Relaxed structures: RbGaCl3

In RbGaCl3, a fraction x of the Cl atoms was replaced by Br. Every composition used one cell of 10 atoms with 6 of these sites, and the atoms and the lattice relaxed.

RbGaCl3 (C2/m), relaxed in PBEsol (our DFT code):
{"group": "C2/m", "cell": {"a": 12.132, "b": 7.035, "c": 8.088, "beta": 112.23}, "sites": [["Cl", "4i", 0.2368, 0, 0.3504], ["Cl", "8j", 0.0719, 0.2552, 0.8193], ["Ga", "4i", 0.0782, 0.5, 0.6457], ["Rb", "4i", 0.1992, 0.5, 0.2045]]}

RbGaCl3 (C2/m), relaxed in LDA (CP2K):
{"group": "C2/m", "cell": {"a": 11.654, "b": 6.781, "c": 7.834, "beta": 113.1}, "sites": [["Cl", "4i", 0.2255, 0, 0.3323], ["Cl", "8j", 0.0695, 0.2476, 0.8274], ["Ga", "4i", 0.0796, 0.5, 0.6517], ["Rb", "4i", 0.2, 0.5, 0.2135]]}

RbGaBrCl2 (P1), relaxed in PBEsol (our DFT code):
10
Lattice="6.9699 -1.5107 -0.9411 -2.1186 6.705 -0.1555 -1.4042 2.3859 7.7164" pbc="T T T"
Cl 3.778 1.545 0.672
Cl -0.839 5.557 1.186
Rb 0.506 2.151 1.358
Ga 4.677 3.278 1.779
Br 2.951 4.918 1.861
Cl 0.504 2.864 4.665
Ga -1.233 4.262 4.814
Cl 4.38 1.87 5.432
Rb 2.928 5.272 5.36
Br -0.417 6.183 5.973

RbGaBrCl2 (P1), relaxed in LDA (CP2K):
10
Lattice="6.6929 -1.4747 -0.9337 -2.0412 6.4918 -0.1181 -1.3708 2.3415 7.4699" pbc="T T T"
Cl 3.625 1.443 0.551
Cl -0.732 5.426 1.128
Rb 0.445 2.1 1.375
Ga 4.487 3.163 1.679
Br 2.757 4.793 1.729
Cl 0.475 2.664 4.656
Ga -1.204 4.118 4.705
Rb 2.855 5.176 5.121
Cl 4.063 1.878 5.309
Br -0.366 6.032 5.839

RbGaBr2Cl (P-1), relaxed in PBEsol (our DFT code):
{"group": "P-1", "cell": {"a": 7.238, "b": 7.26, "c": 8.281, "alpha": 88.5, "beta": 68.84, "gamma": 60.15}, "sites": [["Br", "2i", 0.0392, 0.2418, 0.3411], ["Br", "2i", 0.3696, 0.3099, 0.8304], ["Cl", "2i", 0.3535, 0.8113, 0.8085], ["Ga", "2i", 0.3473, 0.5732, 0.646], ["Rb", "2i", 0.0944, 0.7168, 0.2027]]}

RbGaBr2Cl (P-1), relaxed in LDA (CP2K):
{"group": "P-1", "cell": {"a": 6.984, "b": 6.997, "c": 8.056, "alpha": 68.52, "beta": 71.58, "gamma": 60.25}, "sites": [["Br", "2i", 0.2303, 0.7136, 0.6647], ["Br", "2i", 0.3031, 0.3326, 0.1573], ["Cl", "2i", 0.1888, 0.1732, 0.8086], ["Ga", "2i", 0.4262, 0.919, 0.6481], ["Rb", "2i", 0.2865, 0.8128, 0.2055]]}

Rb2Ga2Br5Cl (P1), relaxed in PBEsol (our DFT code):
10
Lattice="7.0517 -1.6066 -0.9837 -2.1596 6.9951 -0.0671 -1.4486 2.5882 7.7838" pbc="T T T"
Br 3.861 1.555 0.621
Br -0.721 5.896 1.261
Rb 0.42 2.279 1.375
Ga 4.729 3.427 1.834
Br 2.969 5.036 1.887
Br 0.473 2.935 4.846
Ga -1.328 4.498 4.944
Rb 2.956 5.766 5.326
Cl 4.327 2.058 5.509
Br -0.467 6.433 6.062

Rb2Ga2Br5Cl (P1), relaxed in LDA (CP2K):
10
Lattice="6.8391 -1.5518 -1.0035 -2.0876 6.7748 -0.0483 -1.4535 2.5091 7.5757" pbc="T T T"
Br 3.716 1.466 0.502
Br -0.672 5.726 1.199
Rb 0.395 2.225 1.378
Ga 4.56 3.322 1.733
Br 2.815 4.934 1.749
Br 0.474 2.78 4.783
Ga -1.315 4.35 4.847
Rb 2.855 5.57 5.11
Cl 4.101 2.011 5.372
Br -0.44 6.277 5.945

RbGaBr3 (C2/m), relaxed in PBEsol (our DFT code):
{"group": "C2/m", "cell": {"a": 12.672, "b": 7.433, "c": 8.383, "beta": 114.2}, "sites": [["Br", "4i", 0.232, 0, 0.3397], ["Br", "8j", 0.0667, 0.2502, 0.8198], ["Ga", "4i", 0.0759, 0.5, 0.6454], ["Rb", "4i", 0.2019, 0.5, 0.2091]]}

RbGaBr3 (C2/m), relaxed in LDA (CP2K):
{"group": "C2/m", "cell": {"a": 12.334, "b": 7.241, "c": 8.177, "beta": 115.41}, "sites": [["Br", "4i", 0.2233, 0, 0.3266], ["Br", "8j", 0.0677, 0.2451, 0.8274], ["Ga", "4i", 0.0777, 0.5, 0.65], ["Rb", "4i", 0.2032, 0.5, 0.2175]]}
